Relaxed crystal structures

SrGaGe (P-6m2), relaxed in r2SCAN:
{"group": "P-6m2", "cell": {"a": 4.265, "c": 4.713}, "sites": [["Sr", "1a", 0, 0, 0], ["Ga", "1d", "1/3", "2/3", 0.5], ["Ge", "1f", "2/3", "1/3", 0.5]]}

SrZnGa (P-6m2), relaxed in r2SCAN:
{"group": "P-6m2", "cell": {"a": 4.513, "c": 4.234}, "sites": [["Sr", "1a", 0, 0, 0], ["Ga", "1d", "1/3", "2/3", 0.5], ["Zn", "1f", "2/3", "1/3", 0.5]]}

SrCdGa (P-6m2), relaxed in r2SCAN:
{"group": "P-6m2", "cell": {"a": 4.813, "c": 4.03}, "sites": [["Sr", "1a", 0, 0, 0], ["Ga", "1d", "1/3", "2/3", 0.5], ["Cd", "1f", "2/3", "1/3", 0.5]]}

KSr2Ga6 (P6/mmm), relaxed in r2SCAN:
{"group": "P6/mmm", "cell": {"a": 7.46, "c": 4.964}, "sites": [["K", "1a", 0, 0, 0], ["Sr", "2c", "1/3", "2/3", 0], ["Ga", "6k", 0.335, 0, 0.5]]}

SrZnGa (P63/mmc), relaxed in r2SCAN:
{"group": "P6_3/mmc", "cell": {"a": 4.498, "c": 8.544}, "sites": [["Sr", "2a", 0, 0, 0], ["Ga", "2c", "1/3", "2/3", 0.25], ["Zn", "2d", "1/3", "2/3", 0.75]]}

Sr3Zn2Ga4 (P-3m1), relaxed in r2SCAN:
{"group": "P-3m1", "cell": {"a": 4.34, "c": 14.145}, "sites": [["Sr", "2c", 0, 0, 0.1694], ["Sr", "1b", 0, 0, 0.5], ["Ga", "2d", "1/3", "2/3", 0.0029], ["Ga", "2d", "1/3", "2/3", 0.3331], ["Zn", "2d", "1/3", "2/3", 0.6642]]}

SrHgGa (P63/mmc), relaxed in r2SCAN:
{"group": "P6_3/mmc", "cell": {"a": 4.747, "c": 8.209}, "sites": [["Sr", "2a", 0, 0, 0], ["Ga", "2c", "1/3", "2/3", 0.25], ["Hg", "2d", "1/3", "2/3", 0.75]]}

SrGaSn (P63/mmc), relaxed in r2SCAN:
{"group": "P6_3/mmc", "cell": {"a": 4.561, "c": 18.93}, "sites": [["Sr", "2a", 0, 0, 0], ["Sr", "2b", 0, 0, 0.25], ["Ga", "4f", "1/3", "2/3", 0.1607], ["Sn", "4f", "1/3", "2/3", 0.6164]]}

Sr5Zn4Ga6 (P-3m1), relaxed in r2SCAN:
{"group": "P-3m1", "cell": {"a": 4.48, "c": 21.544}, "sites": [["Sr", "2c", 0, 0, 0.1026], ["Sr", "2c", 0, 0, 0.2998], ["Sr", "1b", 0, 0, 0.5], ["Ga", "2d", "1/3", "2/3", 0.0066], ["Ga", "2d", "1/3", "2/3", 0.1983], ["Zn", "2d", "1/3", "2/3", 0.4002], ["Ga", "2d", "1/3", "2/3", 0.6018], ["Zn", "2d", "1/3", "2/3", 0.796]]}

Sr4Zn3Ga5 (P-6m2), relaxed in r2SCAN:
{"group": "P-6m2", "cell": {"a": 4.401, "c": 18.152}, "sites": [["Sr", "2g", 0, 0, 0.1287], ["Sr", "2g", 0, 0, 0.3761], ["Ga", "1c", "1/3", "2/3", 0], ["Ga", "1e", "2/3", "1/3", 0], ["Ga", "2h", "1/3", "2/3", 0.2529], ["Zn", "2i", "2/3", "1/3", 0.2543], ["Zn", "1d", "1/3", "2/3", 0.5], ["Ga", "1f", "2/3", "1/3", 0.5]]}

Sr3Zn2Ga4 (P-62m), relaxed in r2SCAN:
{"group": "P-62m", "cell": {"a": 7.72, "c": 4.398}, "sites": [["Sr", "3f", 0.6671, 0, 0], ["Ga", "3g", 0.334, 0, 0.5], ["Ga", "1b", 0, 0, 0.5], ["Zn", "2d", "1/3", "2/3", 0.5]]}
